Relaxed structures: P63/mmc Ti2AlC(0001) on Pnma Co2Si(001)

12 cells of Ti2AlC(0001) on 6 of Co2Si(001), with [1-210] along [100]; the film is strained by +4.8% and +3.8% in the plane and −2.1% along its normal. The learned potential PET-MAD placed the film on the substrate, for up to three pairs of terminations. DFT then relaxed up to 6 Å on each side of the interface, with the rest of the substrate held and the rest of the film rigid, and the same atoms of each slab alone.

The interface (24 Al, 24 C, 96 Co, 48 Si and 48 Ti atoms), relaxed in r2SCAN+rVV10:
240
Lattice="0 9.5954 0 -10.9778 0 0 0 0 40.32" pbc="T T F"
Co -10.064 1.403 7.332
Co -6.404 1.403 7.332
Co -2.745 1.403 7.332
Co -10.064 6.2 7.332
Co -6.404 6.2 7.332
Co -2.745 6.2 7.332
Si -10.066 3.732 7.484
Si -6.407 3.732 7.484
Si -2.747 3.732 7.484
Si -10.066 8.529 7.484
Si -6.407 8.529 7.484
Si -2.747 8.529 7.484
Co -8.235 0.183 8.248
Co -4.576 0.183 8.248
Co -0.917 0.183 8.248
Co -8.235 4.981 8.248
Co -4.576 4.981 8.248
Co -0.917 4.981 8.248
Co -8.236 2.614 8.602
Co -4.577 2.614 8.602
Co -0.918 2.614 8.602
Co -8.236 7.412 8.602
Co -4.577 7.412 8.602
Co -0.918 7.412 8.602
Si -10.064 1.503 9.516
Si -6.405 1.503 9.516
Si -2.746 1.503 9.516
Si -10.064 6.301 9.516
Si -6.405 6.301 9.516
Si -2.746 6.301 9.516
Co -10.064 3.973 9.778
Co -6.405 3.973 9.778
Co -2.745 3.973 9.778
Co -10.064 8.771 9.778
Co -6.405 8.771 9.778
Co -2.745 8.771 9.778
Co -8.235 0.811 10.619
Co -4.576 0.811 10.619
Co -0.917 0.811 10.619
Co -8.235 5.609 10.619
Co -4.576 5.609 10.619
Co -0.917 5.609 10.619
Si -8.233 3.324 10.901
Si -4.574 3.324 10.901
Si -0.915 3.324 10.901
Si -8.233 8.122 10.901
Si -4.574 8.122 10.901
Si -0.915 8.122 10.901
Co -10.063 2.221 11.718
Co -6.404 2.221 11.718
Co -2.744 2.221 11.718
Co -10.063 7.018 11.718
Co -6.404 7.018 11.718
Co -2.744 7.018 11.718
Co -10.063 4.617 12.15
Co -6.404 4.617 12.15
Co -2.745 4.617 12.15
Co -10.063 9.415 12.15
Co -6.404 9.415 12.15
Co -2.745 9.415 12.15
Si -8.233 0.953 12.916
Si -4.574 0.953 12.916
Si -0.915 0.953 12.916
Si -8.233 5.751 12.916
Si -4.574 5.751 12.916
Si -0.915 5.751 12.916
Co -8.233 3.225 13.202
Co -4.574 3.225 13.202
Co -0.915 3.225 13.202
Co -8.233 8.023 13.202
Co -4.574 8.023 13.202
Co -0.915 8.023 13.202
Co -10.063 1.573 14.107
Co -6.404 1.573 14.107
Co -2.744 1.573 14.107
Co -10.063 6.37 14.107
Co -6.404 6.37 14.107
Co -2.744 6.37 14.107
Si -10.063 3.844 14.393
Si -6.404 3.844 14.393
Si -2.744 3.844 14.393
Si -10.063 8.642 14.393
Si -6.404 8.642 14.393
Si -2.744 8.642 14.393
Co -8.231 0.201 15.177
Co -4.575 0.205 15.185
Co -0.917 0.198 15.167
Co -8.236 4.998 15.172
Co -4.574 5 15.163
Co -0.914 4.997 15.181
Co -8.23 2.597 15.61
Co -4.574 2.598 15.603
Co -0.92 2.593 15.607
Co -8.23 7.394 15.595
Co -4.571 7.399 15.621
Co -0.922 7.39 15.59
Si -10.06 1.46 16.416
Si -6.39 1.483 16.434
Si -2.764 1.487 16.436
Si -10.073 6.271 16.423
Si -6.409 6.276 16.419
Si -2.73 6.286 16.434
Co -10.06 3.995 16.698
Co -6.409 3.985 16.686
Co -2.743 3.999 16.701
Co -10.064 8.77 16.667
Co -6.387 8.798 16.711
Co -2.764 8.799 16.712
Co -0.941 0.812 17.543
Co -4.566 5.625 17.523
Co -8.204 0.834 17.564
Co -4.58 0.842 17.621
Co -8.246 5.643 17.56
Co -0.91 5.631 17.603
Si -8.229 3.327 17.838
Si -4.575 3.276 17.803
Si -0.922 3.32 17.804
Si -8.227 8.102 17.789
Si -0.927 8.066 17.767
Si -4.569 8.14 17.875
Co -10.057 2.199 18.684
Co -6.424 7.003 18.747
Co -6.397 2.198 18.833
Co -2.759 2.206 18.809
Co -10.074 6.992 18.792
Co -2.714 7.002 18.814
Co -10.038 9.39 19.004
Co -6.466 4.607 19.069
Co -10.062 4.586 19.185
Co -2.682 4.613 19.171
Co -6.387 9.395 19.237
Co -2.799 9.41 19.223
Si -0.782 1.027 19.736
Si -4.64 5.784 19.68
Si -8.372 1.032 19.815
Si -8.191 5.843 19.825
Si -4.584 1.099 19.918
Si -0.887 5.866 19.901
Co -8.276 8.174 20.037
Co -0.879 8.301 20.016
Co -0.891 3.242 20.067
Co -8.228 3.314 20.097
Co -4.599 3.515 20.067
Co -4.588 7.936 20.142
Ti -9.902 2.692 21.79
Ti -9.875 5.911 21.817
Ti -9.861 9.094 21.816
Ti -6.977 1.115 21.886
Ti -6.996 4.304 21.884
Ti -7.007 7.485 21.873
Ti -1.678 1.112 22.022
Ti -1.621 4.288 21.972
Ti -1.621 7.493 21.969
Ti -4.3 9.13 22.05
Ti -4.313 2.684 22.078
Ti -4.289 5.914 22.102
C -10.754 1.097 23
C -7.978 2.704 22.99
C -10.722 4.307 23.024
C -7.993 5.9 23.001
C -10.725 7.505 23.027
C -7.973 9.1 23.004
C -2.493 2.713 23.143
C -2.501 5.902 23.134
C -5.231 7.507 23.138
C -2.493 9.094 23.138
C -5.267 1.106 23.163
C -5.233 4.304 23.151
Ti -8.905 1.106 24.083
Ti -8.9 4.296 24.091
Ti -8.897 7.506 24.102
Ti -6.192 2.712 24.203
Ti -0.635 2.7 24.181
Ti -6.195 5.899 24.186
Ti -0.64 5.901 24.169
Ti -6.191 9.097 24.188
Ti -0.636 9.101 24.179
Ti -3.408 1.098 24.27
Ti -3.395 4.303 24.264
Ti -3.402 7.513 24.256
Al -7.062 1.105 26.419
Al -1.573 1.105 26.419
Al -9.807 2.704 26.419
Al -4.318 2.704 26.419
Al -7.062 4.303 26.419
Al -1.573 4.303 26.419
Al -9.807 5.903 26.419
Al -4.318 5.903 26.419
Al -7.062 7.502 26.419
Al -1.573 7.502 26.419
Al -9.807 9.101 26.419
Al -4.318 9.101 26.419
Ti -8.896 1.104 28.626
Ti -3.407 1.104 28.626
Ti -6.151 2.703 28.626
Ti -0.662 2.703 28.626
Ti -8.896 4.303 28.626
Ti -3.407 4.303 28.626
Ti -6.151 5.902 28.626
Ti -0.662 5.902 28.626
Ti -8.896 7.501 28.626
Ti -3.407 7.501 28.626
Ti -6.151 9.1 28.626
Ti -0.662 9.1 28.626
C -10.725 1.104 29.747
C -5.236 1.104 29.747
C -7.98 2.704 29.747
C -2.491 2.704 29.747
C -10.725 4.303 29.747
C -5.236 4.303 29.747
C -7.98 5.902 29.747
C -2.491 5.902 29.747
C -10.725 7.501 29.747
C -5.236 7.501 29.747
C -7.98 9.101 29.747
C -2.491 9.101 29.747
Ti -7.065 1.104 30.873
Ti -1.576 1.104 30.873
Ti -9.81 2.704 30.873
Ti -4.321 2.704 30.873
Ti -7.065 4.303 30.873
Ti -1.576 4.303 30.873
Ti -9.81 5.902 30.873
Ti -4.321 5.902 30.873
Ti -7.065 7.501 30.873
Ti -1.576 7.501 30.873
Ti -9.81 9.101 30.873
Ti -4.321 9.101 30.873
Al -8.89 1.105 33.052
Al -3.401 1.105 33.052
Al -6.146 2.705 33.052
Al -0.657 2.705 33.052
Al -8.89 4.304 33.052
Al -3.401 4.304 33.052
Al -6.146 5.903 33.052
Al -0.657 5.903 33.052
Al -8.89 7.502 33.052
Al -3.401 7.502 33.052
Al -6.146 9.102 33.052
Al -0.657 9.102 33.052

The strained slab of P63/mmc Ti2AlC(0001) alone (24 Al, 24 C and 48 Ti atoms), relaxed in r2SCAN+rVV10:
96
Lattice="0 9.5954 0 -10.9778 0 0 0 0 25.6" pbc="T T F"
Ti -7.084 1.129 7.278
Ti -1.595 1.129 7.278
Ti -9.829 2.728 7.278
Ti -4.34 2.728 7.278
Ti -7.084 4.328 7.278
Ti -1.595 4.328 7.278
Ti -9.829 5.927 7.278
Ti -4.34 5.927 7.278
Ti -7.084 7.526 7.278
Ti -1.595 7.526 7.278
Ti -9.829 9.125 7.278
Ti -4.34 9.125 7.278
C -10.74 1.129 8.289
C -5.251 1.129 8.289
C -7.995 2.728 8.289
C -2.507 2.728 8.289
C -10.74 4.328 8.289
C -5.251 4.328 8.289
C -7.995 5.927 8.289
C -2.507 5.927 8.289
C -10.74 7.526 8.289
C -5.251 7.526 8.289
C -7.995 9.125 8.289
C -2.507 9.125 8.289
Ti -8.912 1.129 9.464
Ti -3.423 1.129 9.464
Ti -6.167 2.728 9.464
Ti -0.678 2.728 9.464
Ti -8.912 4.328 9.464
Ti -3.423 4.328 9.464
Ti -6.167 5.927 9.464
Ti -0.678 5.927 9.464
Ti -8.912 7.526 9.464
Ti -3.423 7.526 9.464
Ti -6.167 9.125 9.464
Ti -0.678 9.125 9.464
Al -7.074 1.13 11.672
Al -1.586 1.13 11.672
Al -9.819 2.729 11.672
Al -4.33 2.729 11.672
Al -7.074 4.329 11.672
Al -1.586 4.329 11.672
Al -9.819 5.928 11.672
Al -4.33 5.928 11.672
Al -7.074 7.527 11.672
Al -1.586 7.527 11.672
Al -9.819 9.126 11.672
Al -4.33 9.126 11.672
Ti -8.908 1.129 13.88
Ti -3.419 1.129 13.88
Ti -6.163 2.728 13.88
Ti -0.674 2.728 13.88
Ti -8.908 4.328 13.88
Ti -3.419 4.328 13.88
Ti -6.163 5.927 13.88
Ti -0.674 5.927 13.88
Ti -8.908 7.526 13.88
Ti -3.419 7.526 13.88
Ti -6.163 9.125 13.88
Ti -0.674 9.125 13.88
C -10.737 1.129 15
C -5.248 1.129 15
C -7.992 2.729 15
C -2.503 2.729 15
C -10.737 4.328 15
C -5.248 4.328 15
C -7.992 5.927 15
C -2.503 5.927 15
C -10.737 7.527 15
C -5.248 7.527 15
C -7.992 9.126 15
C -2.503 9.126 15
Ti -7.077 1.129 16.126
Ti -1.588 1.129 16.126
Ti -9.822 2.729 16.126
Ti -4.333 2.729 16.126
Ti -7.077 4.328 16.126
Ti -1.588 4.328 16.126
Ti -9.822 5.927 16.126
Ti -4.333 5.927 16.126
Ti -7.077 7.526 16.126
Ti -1.588 7.526 16.126
Ti -9.822 9.126 16.126
Ti -4.333 9.126 16.126
Al -8.902 1.131 18.305
Al -3.414 1.131 18.305
Al -6.158 2.73 18.305
Al -0.669 2.73 18.305
Al -8.902 4.329 18.305
Al -3.414 4.329 18.305
Al -6.158 5.928 18.305
Al -0.669 5.928 18.305
Al -8.902 7.527 18.305
Al -3.414 7.527 18.305
Al -6.158 9.127 18.305
Al -0.669 9.127 18.305

The interface (24 Al, 24 C, 96 Co, 48 Si and 48 Ti atoms), relaxed in r2SCAN+rVV10:
240
Lattice="0 9.5954 0 -10.9778 0 0 0 0 38.4" pbc="T T F"
Co -10.064 1.403 6.573
Co -6.404 1.403 6.573
Co -2.745 1.403 6.573
Co -10.064 6.2 6.573
Co -6.404 6.2 6.573
Co -2.745 6.2 6.573
Si -10.066 3.732 6.725
Si -6.407 3.732 6.725
Si -2.747 3.732 6.725
Si -10.066 8.529 6.725
Si -6.407 8.529 6.725
Si -2.747 8.529 6.725
Co -8.235 0.183 7.489
Co -4.576 0.183 7.489
Co -0.917 0.183 7.489
Co -8.235 4.981 7.489
Co -4.576 4.981 7.489
Co -0.917 4.981 7.489
Co -8.236 2.614 7.843
Co -4.577 2.614 7.843
Co -0.918 2.614 7.843
Co -8.236 7.412 7.843
Co -4.577 7.412 7.843
Co -0.918 7.412 7.843
Si -10.064 1.503 8.757
Si -6.405 1.503 8.757
Si -2.746 1.503 8.757
Si -10.064 6.301 8.757
Si -6.405 6.301 8.757
Si -2.746 6.301 8.757
Co -10.064 3.973 9.019
Co -6.405 3.973 9.019
Co -2.745 3.973 9.019
Co -10.064 8.771 9.019
Co -6.405 8.771 9.019
Co -2.745 8.771 9.019
Co -8.235 0.811 9.86
Co -4.576 0.811 9.86
Co -0.917 0.811 9.86
Co -8.235 5.609 9.86
Co -4.576 5.609 9.86
Co -0.917 5.609 9.86
Si -8.233 3.324 10.142
Si -4.574 3.324 10.142
Si -0.915 3.324 10.142
Si -8.233 8.122 10.142
Si -4.574 8.122 10.142
Si -0.915 8.122 10.142
Co -10.063 2.221 10.959
Co -6.404 2.221 10.959
Co -2.744 2.221 10.959
Co -10.063 7.018 10.959
Co -6.404 7.018 10.959
Co -2.744 7.018 10.959
Co -10.063 4.617 11.391
Co -6.404 4.617 11.391
Co -2.745 4.617 11.391
Co -10.063 9.415 11.391
Co -6.404 9.415 11.391
Co -2.745 9.415 11.391
Si -8.233 0.953 12.157
Si -4.574 0.953 12.157
Si -0.915 0.953 12.157
Si -8.233 5.751 12.157
Si -4.574 5.751 12.157
Si -0.915 5.751 12.157
Co -8.233 3.225 12.443
Co -4.574 3.225 12.443
Co -0.915 3.225 12.443
Co -8.233 8.023 12.443
Co -4.574 8.023 12.443
Co -0.915 8.023 12.443
Co -10.063 1.573 13.348
Co -6.404 1.573 13.348
Co -2.744 1.573 13.348
Co -10.063 6.37 13.348
Co -6.404 6.37 13.348
Co -2.744 6.37 13.348
Si -10.063 3.844 13.634
Si -6.404 3.844 13.634
Si -2.744 3.844 13.634
Si -10.063 8.642 13.634
Si -6.404 8.642 13.634
Si -2.744 8.642 13.634
Co -8.235 0.201 14.406
Co -4.573 0.199 14.396
Co -0.915 0.203 14.412
Co -8.229 4.992 14.403
Co -4.573 4.988 14.424
Co -0.921 4.995 14.415
Co -8.229 7.396 14.845
Co -4.577 7.393 14.835
Co -8.233 2.608 14.853
Co -4.57 2.607 14.874
Co -0.918 2.608 14.863
Co -0.921 7.398 14.856
Si -10.061 1.455 15.623
Si -10.076 6.266 15.65
Si -6.418 1.496 15.659
Si -2.725 1.484 15.656
Si -2.77 6.248 15.652
Si -6.382 6.252 15.658
Co -10.071 3.971 15.911
Co -10.064 8.779 15.945
Co -6.415 8.78 15.908
Co -2.735 8.774 15.915
Co -6.395 3.98 15.976
Co -2.751 3.974 15.988
Co -4.573 0.84 16.725
Co -8.242 5.649 16.745
Co -8.232 0.823 16.785
Co -0.902 0.825 16.793
Co -4.573 5.603 16.842
Co -0.938 5.647 16.794
Si -4.579 8.088 17.034
Si -8.227 3.359 17.135
Si -8.244 8.129 17.1
Si -0.904 8.148 17.128
Si -4.584 3.361 17.219
Si -0.913 3.37 17.186
Co -10.074 2.143 17.877
Co -6.443 2.232 18.003
Co -2.7 2.208 17.989
Co -10.064 6.997 17.962
Co -6.416 6.992 17.987
Co -2.754 6.998 17.955
Co -10.014 4.597 18.23
Co -6.44 9.413 18.253
Co -2.653 9.415 18.279
Co -10.118 9.389 18.474
Co -2.753 4.632 18.603
Si -4.57 0.976 18.852
Si -8.298 5.803 18.927
Si -8.21 0.939 19.025
Co -6.325 4.656 19.022
Si -0.772 5.689 19.008
Si -4.559 6.092 19.018
Si -0.953 1.013 19.068
Co -4.533 8.382 19.286
Co -8.526 3.13 19.428
Co -0.99 7.886 19.416
Co -8.204 8.093 19.372
Co -4.539 3.01 19.509
Co -0.573 3.234 19.521
Al -10.037 1.585 20.659
Al -2.491 3.166 20.715
Al -10.072 7.505 20.696
Al -6.708 2.77 20.771
Al -9.906 4.539 20.821
Al -2.377 6.237 20.762
Al -2.479 9.038 20.766
Al -6.645 9.187 20.808
Al -7.226 6.325 20.993
Al -4.754 4.684 21.088
Al -4.53 1.263 21.218
Al -4.706 7.441 21.299
Ti -1.048 1.296 22.961
Ti -9.18 2.872 23.023
Ti -1.029 4.475 23
Ti -1.029 7.656 22.982
Ti -9.198 9.267 22.996
Ti -9.216 6.084 23.084
Ti -6.445 1.265 23.158
Ti -3.771 2.921 23.156
Ti -6.493 4.507 23.183
Ti -3.719 6.037 23.22
Ti -6.481 7.667 23.23
Ti -3.756 9.255 23.197
C -8.322 1.267 24.143
C -0.08 2.868 24.08
C -0.095 6.071 24.123
C -0.083 9.285 24.056
C -2.811 1.287 24.219
C -8.332 4.473 24.195
C -8.342 7.689 24.203
C -5.579 2.883 24.28
C -2.799 4.459 24.265
C -5.572 6.067 24.328
C -2.796 7.67 24.259
C -5.569 9.278 24.313
Ti -10.165 1.273 25.229
Ti -7.433 2.87 25.327
Ti -1.867 2.864 25.29
Ti -10.168 4.46 25.255
Ti -1.856 6.073 25.317
Ti -10.177 7.694 25.255
Ti -7.441 9.286 25.334
Ti -1.855 9.282 25.282
Ti -4.641 1.288 25.37
Ti -4.656 4.466 25.387
Ti -7.442 6.072 25.361
Ti -4.64 7.671 25.391
Al -6.492 1.278 27.565
Al -1.003 1.278 27.565
Al -9.237 2.877 27.565
Al -3.748 2.877 27.565
Al -6.492 4.476 27.565
Al -1.003 4.476 27.565
Al -9.237 6.075 27.565
Al -3.748 6.075 27.565
Al -6.492 7.675 27.565
Al -1.003 7.675 27.565
Al -9.237 9.274 27.565
Al -3.748 9.274 27.565
Ti -10.148 1.277 29.771
Ti -4.66 1.277 29.771
Ti -7.404 2.876 29.771
Ti -1.915 2.876 29.771
Ti -10.148 4.475 29.771
Ti -4.66 4.475 29.771
Ti -7.404 6.075 29.771
Ti -1.915 6.075 29.771
Ti -10.148 7.674 29.771
Ti -4.66 7.674 29.771
Ti -7.404 9.273 29.771
Ti -1.915 9.273 29.771
C -8.319 1.277 30.918
C -2.83 1.277 30.918
C -5.575 2.877 30.918
C -0.086 2.877 30.918
C -8.319 4.476 30.918
C -2.83 4.476 30.918
C -5.575 6.075 30.918
C -0.086 6.075 30.918
C -8.319 7.674 30.918
C -2.83 7.674 30.918
C -5.575 9.274 30.918
C -0.086 9.274 30.918
Ti -6.489 1.277 31.944
Ti -1 1.277 31.944
Ti -9.233 2.876 31.944
Ti -3.744 2.876 31.944
Ti -6.489 4.475 31.944
Ti -1 4.475 31.944
Ti -9.233 6.075 31.944
Ti -3.744 6.075 31.944
Ti -6.489 7.674 31.944
Ti -1 7.674 31.944
Ti -9.233 9.273 31.944
Ti -3.744 9.273 31.944

The strained slab of P63/mmc Ti2AlC(0001) alone (24 Al, 24 C and 48 Ti atoms), relaxed in r2SCAN+rVV10:
96
Lattice="0 9.5954 0 -10.9778 0 0 0 0 25.6" pbc="T T F"
Al -10.142 1.306 7.282
Al -4.653 1.306 7.282
Al -7.398 2.906 7.282
Al -1.908 2.905 7.282
Al -10.142 4.504 7.282
Al -4.653 4.504 7.282
Al -7.397 6.103 7.282
Al -1.909 6.105 7.282
Al -10.142 7.703 7.282
Al -4.652 7.703 7.282
Al -7.397 9.303 7.282
Al -1.909 9.302 7.282
Ti -6.492 1.306 9.444
Ti -1.003 1.306 9.444
Ti -9.236 2.905 9.444
Ti -3.747 2.905 9.444
Ti -6.491 4.504 9.444
Ti -1.002 4.505 9.444
Ti -9.236 6.104 9.444
Ti -3.747 6.104 9.444
Ti -6.491 7.703 9.444
Ti -1.002 7.703 9.444
Ti -9.236 9.302 9.444
Ti -3.747 9.302 9.444
C -8.322 1.306 10.582
C -2.833 1.306 10.582
C -5.577 2.905 10.582
C -0.088 2.905 10.582
C -8.322 4.504 10.582
C -2.833 4.504 10.582
C -5.577 6.104 10.582
C -0.088 6.104 10.582
C -8.322 7.703 10.582
C -2.833 7.703 10.582
C -5.577 9.302 10.582
C -0.088 9.302 10.582
Ti -10.151 1.306 11.678
Ti -4.662 1.306 11.678
Ti -7.406 2.905 11.678
Ti -1.917 2.905 11.678
Ti -10.151 4.504 11.678
Ti -4.662 4.504 11.678
Ti -7.406 6.104 11.678
Ti -1.917 6.104 11.678
Ti -10.151 7.703 11.678
Ti -4.662 7.703 11.678
Ti -7.406 9.302 11.678
Ti -1.917 9.302 11.678
Al -6.495 1.306 13.928
Al -1.006 1.306 13.928
Al -9.24 2.905 13.928
Al -3.751 2.905 13.928
Al -6.495 4.504 13.928
Al -1.006 4.504 13.928
Al -9.24 6.103 13.928
Al -3.751 6.103 13.928
Al -6.495 7.703 13.928
Al -1.006 7.703 13.928
Al -9.24 9.302 13.928
Al -3.751 9.302 13.928
Ti -10.151 1.305 16.135
Ti -4.662 1.305 16.135
Ti -7.407 2.904 16.135
Ti -1.918 2.904 16.135
Ti -10.151 4.503 16.135
Ti -4.662 4.503 16.135
Ti -7.407 6.103 16.135
Ti -1.918 6.103 16.135
Ti -10.151 7.702 16.135
Ti -4.662 7.702 16.135
Ti -7.407 9.301 16.135
Ti -1.918 9.301 16.135
C -8.322 1.305 17.282
C -2.833 1.305 17.282
C -5.577 2.904 17.282
C -0.089 2.904 17.282
C -8.322 4.504 17.282
C -2.833 4.504 17.282
C -5.577 6.103 17.282
C -0.089 6.103 17.282
C -8.322 7.702 17.282
C -2.833 7.702 17.282
C -5.577 9.301 17.282
C -0.089 9.301 17.282
Ti -6.492 1.305 18.307
Ti -1.003 1.305 18.307
Ti -9.236 2.904 18.307
Ti -3.747 2.904 18.307
Ti -6.492 4.503 18.307
Ti -1.003 4.503 18.307
Ti -9.236 6.102 18.307
Ti -3.747 6.102 18.307
Ti -6.492 7.702 18.307
Ti -1.003 7.702 18.307
Ti -9.236 9.301 18.307
Ti -3.747 9.301 18.307
